Relaxed structures from a DFT study of these cases:
- the reaction Ti(CH3COO)* + CH3COOH(g) → Ti(CH3COO)2* + H* (on O) at a top Ti atom (originally bonded to 5 O) on bare rutile TiO2(110)
- a top Ti atom (originally bonded to 5 O) carrying 1 CH3COO (the surface has 1 H on its O atoms) on bare rutile TiO2(110)
- a top Ti atom (originally bonded to 5 O) carrying 2 CH3COO (the surface has 2 H on its O atoms) on bare rutile TiO2(110)

They can include metastable forms and reference structures, such as a clean host or a free molecule. Learned potentials proposed many of the starting structures, and made any amorphous part.

A slab (C4H20O82Ti36), relaxed in r2SCAN+rVV10 with the first 54 atoms held:
142
Lattice="10.9719 0 0 3.3121 10.4601 0 0 0 30" pbc="T T F"
H 0.693 0.504 6
H 3.074 2.247 6
H 5.455 3.991 6
H 7.835 5.734 6
H 10.216 7.477 6
H 12.597 9.221 6
H 6.201 1.511 6.433
O 2.484 1.582 6.391
O 4.865 3.325 6.391
H 8.581 3.255 6.433
H 10.962 4.998 6.433
O 7.245 5.068 6.391
H 2.371 6.741 6.433
O 9.626 6.812 6.391
H 4.751 8.485 6.433
O 12.007 8.555 6.391
H 7.132 10.228 6.433
O 3.415 10.299 6.391
O 6.676 0.872 7.001
O 9.057 2.615 7.001
O 11.438 4.358 7.001
O 2.846 6.102 7.001
O 5.227 7.845 7.001
O 7.608 9.588 7.001
Ti 0 0 8.27
Ti 5.486 0 8.27
O 9.032 0.152 8.27
O 4.321 1.591 8.27
Ti 2.381 1.743 8.27
Ti 7.867 1.743 8.27
O 11.413 1.895 8.27
O 6.701 3.335 8.27
Ti 4.761 3.487 8.27
Ti 10.247 3.487 8.27
O 2.821 3.639 8.27
O 9.082 5.078 8.27
Ti 1.656 5.23 8.27
Ti 7.142 5.23 8.27
O 5.202 5.382 8.27
O 11.463 6.821 8.27
Ti 4.037 6.973 8.27
Ti 9.523 6.973 8.27
O 7.583 7.125 8.27
O 2.871 8.565 8.27
Ti 6.417 8.717 8.27
Ti 11.903 8.717 8.27
O 9.963 8.869 8.27
O 5.252 10.308 8.27
O 6.676 0.872 9.538
O 9.057 2.615 9.538
O 11.438 4.358 9.538
O 2.846 6.102 9.538
O 5.227 7.845 9.538
O 7.608 9.588 9.538
O 2.401 1.734 10.307
O 4.773 3.468 10.291
O 7.152 5.208 10.289
O 9.543 6.962 10.288
O 11.935 8.717 10.288
O 3.341 10.459 10.291
Ti 8.328 6.067 11.433
Ti 10.747 7.87 11.431
O 8.641 0.706 11.55
O 2.42 4.21 11.539
Ti 5.886 4.294 11.462
O 9.508 4.521 11.548
O 4.803 5.939 11.525
O 11.889 6.259 11.535
O 7.188 7.672 11.522
O 3.302 7.993 11.538
O 9.568 9.409 11.534
Ti 13.197 9.634 11.462
Ti 1.267 0.923 11.618
Ti 6.689 0.865 11.645
O 4.754 1.009 11.563
Ti 3.527 2.549 11.617
O 11.009 2.461 11.551
Ti 9.065 2.595 11.646
O 7.123 2.764 11.562
Ti 11.443 4.349 11.62
Ti 2.845 6.08 11.573
Ti 5.243 7.837 11.571
Ti 7.613 9.579 11.622
O 5.684 9.72 11.55
O 2.395 1.738 12.819
O 7.159 5.255 12.813
O 9.538 6.968 12.831
O 11.916 8.682 12.813
O 4.762 3.513 12.852
O 3.341 10.424 12.851
O 6.692 0.838 13.518
O 9.078 2.623 13.519
O 11.461 4.379 13.527
O 2.86 6.096 13.52
O 5.251 7.824 13.521
O 7.62 9.542 13.526
Ti 7.118 5.234 14.592
Ti 9.54 6.963 14.609
Ti 11.96 8.694 14.592
Ti 4.053 6.964 14.674
Ti 0.031 0.062 14.755
O 9.04 0.09 14.844
O 4.308 1.595 14.819
O 11.461 1.871 14.823
Ti 4.761 3.406 14.754
O 6.729 3.376 14.84
Ti 12.526 5.14 14.937
O 5.246 5.4 14.899
O 2.862 8.526 14.894
Ti 6.553 8.785 14.938
Ti 5.568 0.001 14.953
Ti 7.882 1.735 14.961
Ti 10.199 3.466 14.954
O 2.815 3.558 15.033
O 9.061 5.111 14.951
O 11.461 6.824 14.963
O 7.62 7.1 14.969
O 10.02 8.813 14.956
O 5.294 10.367 15.03
Ti 2.399 1.731 15.484
O 6.68 0.901 16.066
O 9.087 2.565 16.066
O 11.421 4.335 16.064
O 2.903 6.063 16.117
O 5.203 7.865 16.117
O 7.658 9.591 16.063
H 3.409 5.477 16.694
H 4.696 8.454 16.691
O 10.87 0.023 16.812
O 4.902 3.438 16.811
O 3.556 1.701 17.192
O 1.242 1.762 17.195
C 11.271 0.994 17.524
C 4.499 2.468 17.523
H 6.129 1.686 18.566
H 9.631 1.755 18.57
C 10.569 1.253 18.819
C 5.201 2.206 18.816
H 10.328 0.312 19.309
H 5.461 3.146 19.299
H 4.601 1.576 19.467
H 11.162 1.896 19.463

A slab (C4H20O82Ti36), relaxed in r2SCAN+rVV10 with the first 54 atoms held:
142
Lattice="10.9719 0 0 3.3121 10.4601 0 0 0 30" pbc="T T F"
H 0.693 0.504 6
H 3.074 2.247 6
H 5.455 3.991 6
H 7.835 5.734 6
H 10.216 7.477 6
H 12.597 9.221 6
H 6.201 1.511 6.433
O 2.484 1.582 6.391
O 4.865 3.325 6.391
H 8.581 3.255 6.433
H 10.962 4.998 6.433
O 7.245 5.068 6.391
H 2.371 6.741 6.433
O 9.626 6.812 6.391
H 4.751 8.485 6.433
O 12.007 8.555 6.391
H 7.132 10.228 6.433
O 3.415 10.299 6.391
O 6.676 0.872 7.001
O 9.057 2.615 7.001
O 11.438 4.358 7.001
O 2.846 6.102 7.001
O 5.227 7.845 7.001
O 7.608 9.588 7.001
Ti 0 0 8.27
Ti 5.486 0 8.27
O 9.032 0.152 8.27
O 4.321 1.591 8.27
Ti 2.381 1.743 8.27
Ti 7.867 1.743 8.27
O 11.413 1.895 8.27
O 6.701 3.335 8.27
Ti 4.761 3.487 8.27
Ti 10.247 3.487 8.27
O 2.821 3.639 8.27
O 9.082 5.078 8.27
Ti 1.656 5.23 8.27
Ti 7.142 5.23 8.27
O 5.202 5.382 8.27
O 11.463 6.821 8.27
Ti 4.037 6.973 8.27
Ti 9.523 6.973 8.27
O 7.583 7.125 8.27
O 2.871 8.565 8.27
Ti 6.417 8.717 8.27
Ti 11.903 8.717 8.27
O 9.963 8.869 8.27
O 5.252 10.308 8.27
O 6.676 0.872 9.538
O 9.057 2.615 9.538
O 11.438 4.358 9.538
O 2.846 6.102 9.538
O 5.227 7.845 9.538
O 7.608 9.588 9.538
O 2.407 1.732 10.314
O 4.771 3.465 10.295
O 7.146 5.207 10.287
O 9.541 6.965 10.284
O 11.937 8.716 10.287
O 3.345 10.456 10.291
Ti 8.338 6.047 11.427
Ti 10.752 7.859 11.427
O 8.636 0.712 11.537
O 11.011 2.461 11.526
O 2.414 4.203 11.547
Ti 5.889 4.283 11.469
O 9.503 4.514 11.523
O 4.798 5.926 11.539
O 11.877 6.255 11.537
O 7.193 7.669 11.533
O 9.578 9.419 11.528
Ti 13.206 9.621 11.462
Ti 1.29 0.892 11.612
Ti 6.679 0.867 11.622
O 4.759 1.01 11.561
Ti 3.532 2.552 11.632
Ti 9.081 2.574 11.585
O 7.141 2.762 11.552
Ti 11.462 4.342 11.57
Ti 2.863 6.097 11.6
Ti 5.263 7.82 11.644
O 3.296 7.998 11.552
O 5.685 9.722 11.568
Ti 7.627 9.564 11.65
O 10.96 0.018 12.849
O 2.394 1.734 12.834
O 7.181 5.22 12.813
O 9.535 6.965 12.822
O 11.892 8.718 12.811
O 4.805 3.463 12.856
O 6.686 0.862 13.531
O 9.116 2.622 13.528
O 11.404 4.351 13.515
O 2.847 6.102 13.5
O 5.258 7.809 13.515
O 7.664 9.553 13.527
Ti 7.149 5.187 14.592
Ti 9.543 6.95 14.599
Ti 11.913 8.744 14.587
Ti 10.263 3.494 14.726
Ti 4.689 3.486 14.778
O 2.827 3.606 14.763
O 2.843 8.556 14.844
O 5.261 10.33 14.779
Ti 3.361 10.435 14.752
O 9.04 0.109 14.903
Ti 7.746 1.677 14.922
O 6.746 3.355 14.919
O 9.105 5.069 14.943
Ti 1.754 5.323 14.864
O 5.273 5.373 14.851
O 11.461 6.835 14.916
Ti 6.445 8.686 14.944
O 4.265 1.593 15.018
O 11.488 1.906 15.018
Ti 4.097 6.992 14.958
O 7.642 7.053 14.958
O 9.998 8.799 14.97
Ti 8.764 10.4 14.99
Ti 2.387 1.702 15.385
O 2.89 6.055 16.037
O 6.68 0.843 16.066
O 9.105 2.559 16.13
O 11.455 4.387 16.105
O 5.224 7.875 16.061
O 7.605 9.543 16.067
H 9.561 1.932 16.705
O 4.633 3.654 16.814
H 11.934 3.859 16.765
O 3.38 10.34 16.811
O 2.141 0.64 17.129
O 2.547 2.932 17.133
C 3.573 3.584 17.495
C 4.446 10.437 17.494
H 3.294 5.378 18.531
H 4.75 8.665 18.553
C 3.509 4.337 18.786
C 4.519 9.705 18.795
H 4.475 4.308 19.285
H 3.552 9.731 19.294
H 2.722 3.953 19.429
H 5.306 10.107 19.426

A slab (C4H20O82Ti36), relaxed in r2SCAN+rVV10 with the first 54 atoms held:
142
Lattice="10.9719 0 0 3.3121 10.4601 0 0 0 30" pbc="T T F"
H 0.693 0.504 6
H 3.074 2.247 6
H 5.455 3.991 6
H 7.835 5.734 6
H 10.216 7.477 6
H 12.597 9.221 6
H 6.201 1.511 6.433
O 2.484 1.582 6.391
O 4.865 3.325 6.391
H 8.581 3.255 6.433
H 10.962 4.998 6.433
O 7.245 5.068 6.391
H 2.371 6.741 6.433
O 9.626 6.812 6.391
H 4.751 8.485 6.433
O 12.007 8.555 6.391
H 7.132 10.228 6.433
O 3.415 10.299 6.391
O 6.676 0.872 7.001
O 9.057 2.615 7.001
O 11.438 4.358 7.001
O 2.846 6.102 7.001
O 5.227 7.845 7.001
O 7.608 9.588 7.001
Ti 0 0 8.27
Ti 5.486 0 8.27
O 9.032 0.152 8.27
O 4.321 1.591 8.27
Ti 2.381 1.743 8.27
Ti 7.867 1.743 8.27
O 11.413 1.895 8.27
O 6.701 3.335 8.27
Ti 4.761 3.487 8.27
Ti 10.247 3.487 8.27
O 2.821 3.639 8.27
O 9.082 5.078 8.27
Ti 1.656 5.23 8.27
Ti 7.142 5.23 8.27
O 5.202 5.382 8.27
O 11.463 6.821 8.27
Ti 4.037 6.973 8.27
Ti 9.523 6.973 8.27
O 7.583 7.125 8.27
O 2.871 8.565 8.27
Ti 6.417 8.717 8.27
Ti 11.903 8.717 8.27
O 9.963 8.869 8.27
O 5.252 10.308 8.27
O 6.676 0.872 9.538
O 9.057 2.615 9.538
O 11.438 4.358 9.538
O 2.846 6.102 9.538
O 5.227 7.845 9.538
O 7.608 9.588 9.538
O 2.4 1.732 10.306
O 4.774 3.467 10.29
O 7.152 5.208 10.287
O 9.544 6.962 10.286
O 11.937 8.716 10.287
O 3.342 10.458 10.291
Ti 8.333 6.068 11.429
Ti 10.766 7.857 11.428
O 8.64 0.705 11.548
O 11.009 2.461 11.55
O 2.419 4.208 11.534
Ti 5.889 4.294 11.459
O 9.507 4.521 11.547
O 4.805 5.94 11.527
O 11.89 6.258 11.539
O 7.183 7.669 11.523
O 3.298 7.989 11.539
O 9.569 9.407 11.53
Ti 13.2 9.642 11.47
Ti 1.265 0.924 11.622
Ti 6.7 0.861 11.645
O 4.755 1.005 11.562
Ti 3.536 2.536 11.615
Ti 9.067 2.608 11.644
O 7.122 2.763 11.563
Ti 11.459 4.346 11.616
Ti 2.867 6.075 11.575
Ti 5.241 7.858 11.574
Ti 7.632 9.57 11.612
O 5.687 9.721 11.551
O 2.399 1.738 12.818
O 7.158 5.255 12.806
O 9.534 6.969 12.828
O 11.913 8.683 12.811
O 4.761 3.513 12.851
O 3.34 10.425 12.853
O 6.691 0.833 13.518
O 9.081 2.62 13.516
O 11.465 4.377 13.525
O 2.877 6.082 13.524
O 5.229 7.846 13.53
O 7.628 9.534 13.525
Ti 7.125 5.227 14.583
Ti 9.538 6.966 14.606
Ti 11.949 8.706 14.591
Ti 4.036 6.986 14.687
Ti 0.044 0.06 14.776
O 9.036 0.089 14.83
O 4.313 1.593 14.825
O 11.472 1.872 14.82
Ti 4.765 3.422 14.751
O 6.732 3.368 14.835
O 9.066 5.105 14.944
Ti 12.52 5.148 14.932
O 5.255 5.39 14.91
O 2.86 8.523 14.892
Ti 6.552 8.799 14.927
Ti 5.562 0.015 14.955
Ti 7.889 1.731 14.959
Ti 10.204 3.464 14.95
O 2.818 3.554 15.038
O 11.465 6.822 14.958
O 7.629 7.09 14.98
O 10.022 8.81 14.958
O 5.291 10.362 15.027
Ti 2.405 1.738 15.489
O 6.684 0.899 16.067
O 9.089 2.565 16.064
O 11.424 4.334 16.062
O 2.909 6.049 16.123
O 5.227 7.849 16.106
O 7.662 9.578 16.064
H 3.395 5.416 16.668
O 10.812 0.093 16.797
O 4.905 3.457 16.816
H 5.558 7.333 16.846
O 3.578 1.706 17.198
O 1.264 1.761 17.196
C 11.261 1.028 17.52
C 4.515 2.479 17.526
H 6.175 1.74 18.56
H 9.681 1.876 18.59
C 10.58 1.299 18.823
C 5.227 2.22 18.816
H 10.269 0.363 19.284
H 5.45 3.16 19.318
H 4.648 1.558 19.453
H 11.218 1.878 19.485

A slab (C4H20O82Ti36), relaxed in r2SCAN+rVV10 with the first 54 atoms held:
142
Lattice="10.9719 0 0 3.3121 10.4601 0 0 0 30" pbc="T T F"
H 0.693 0.504 6
H 3.074 2.247 6
H 5.455 3.991 6
H 7.835 5.734 6
H 10.216 7.477 6
H 12.597 9.221 6
H 6.201 1.511 6.433
O 2.484 1.582 6.391
O 4.865 3.325 6.391
H 8.581 3.255 6.433
H 10.962 4.998 6.433
O 7.245 5.068 6.391
H 2.371 6.741 6.433
O 9.626 6.812 6.391
H 4.751 8.485 6.433
O 12.007 8.555 6.391
H 7.132 10.228 6.433
O 3.415 10.299 6.391
O 6.676 0.872 7.001
O 9.057 2.615 7.001
O 11.438 4.358 7.001
O 2.846 6.102 7.001
O 5.227 7.845 7.001
O 7.608 9.588 7.001
Ti 0 0 8.27
Ti 5.486 0 8.27
O 9.032 0.152 8.27
O 4.321 1.591 8.27
Ti 2.381 1.743 8.27
Ti 7.867 1.743 8.27
O 11.413 1.895 8.27
O 6.701 3.335 8.27
Ti 4.761 3.487 8.27
Ti 10.247 3.487 8.27
O 2.821 3.639 8.27
O 9.082 5.078 8.27
Ti 1.656 5.23 8.27
Ti 7.142 5.23 8.27
O 5.202 5.382 8.27
O 11.463 6.821 8.27
Ti 4.037 6.973 8.27
Ti 9.523 6.973 8.27
O 7.583 7.125 8.27
O 2.871 8.565 8.27
Ti 6.417 8.717 8.27
Ti 11.903 8.717 8.27
O 9.963 8.869 8.27
O 5.252 10.308 8.27
O 6.676 0.872 9.538
O 9.057 2.615 9.538
O 11.438 4.358 9.538
O 2.846 6.102 9.538
O 5.227 7.845 9.538
O 7.608 9.588 9.538
O 0.03 0.006 10.296
O 2.399 1.733 10.317
O 4.769 3.471 10.296
O 7.149 5.206 10.289
O 9.541 6.963 10.284
O 11.94 8.722 10.286
Ti 8.323 6.076 11.427
Ti 10.758 7.862 11.424
Ti 5.882 4.297 11.467
O 9.501 4.514 11.54
O 4.809 5.937 11.541
O 11.879 6.26 11.536
O 7.184 7.664 11.524
Ti 5.235 7.844 11.526
O 3.306 8.004 11.545
O 9.577 9.418 11.527
Ti 13.188 9.655 11.466
O 8.627 0.708 11.555
Ti 1.279 0.907 11.626
Ti 6.68 0.884 11.599
O 4.754 1.009 11.555
O 11.009 2.465 11.552
Ti 3.518 2.571 11.626
O 7.129 2.762 11.56
O 2.413 4.204 11.552
Ti 11.442 4.348 11.566
O 5.679 9.721 11.56
Ti 9.076 2.603 11.686
Ti 2.855 6.099 11.664
Ti 7.637 9.578 11.657
O 2.395 1.742 12.839
O 7.181 5.227 12.816
O 9.54 6.972 12.822
O 11.903 8.706 12.808
O 10.963 0.007 12.862
O 4.801 3.462 12.856
O 6.661 0.86 13.536
O 11.408 4.377 13.513
O 2.858 6.104 13.516
O 5.247 7.83 13.504
O 7.659 9.542 13.52
O 9.09 2.609 13.553
Ti 7.154 5.216 14.591
Ti 9.53 6.99 14.599
Ti 11.946 8.71 14.583
Ti 0.056 0.022 14.773
Ti 4.761 3.474 14.773
O 2.839 3.618 14.776
Ti 12.556 5.137 14.803
O 5.241 5.387 14.846
Ti 6.392 8.695 14.81
O 5.285 10.33 14.768
Ti 5.613 0.043 14.902
O 9.05 0.101 14.918
O 6.722 3.384 14.903
Ti 4.124 7.008 14.871
O 7.62 7.106 14.92
O 2.839 8.531 14.864
O 4.263 1.581 15.024
Ti 7.921 1.748 15.007
O 11.49 1.873 15.024
Ti 10.231 3.502 15.012
O 9.066 5.127 14.975
O 11.455 6.86 14.954
O 9.989 8.834 14.959
Ti 2.404 1.756 15.392
O 11.47 4.387 16.036
O 5.226 7.885 16.005
O 6.679 0.881 16.068
O 9.076 2.612 16.101
O 2.877 6.059 16.127
O 7.624 9.55 16.126
O 4.692 3.65 16.799
H 2.44 6.593 16.797
H 7.155 10.065 16.802
O 3.462 10.258 16.815
O 2.231 0.536 17.138
O 2.646 2.825 17.127
C 3.645 3.505 17.49
C 4.52 10.337 17.494
H 4.881 8.562 18.541
C 3.599 4.144 18.843
H 4.099 5.11 18.808
C 4.589 9.586 18.787
H 2.572 4.238 19.186
H 3.607 9.559 19.256
H 4.149 3.507 19.54
H 5.33 10.017 19.455
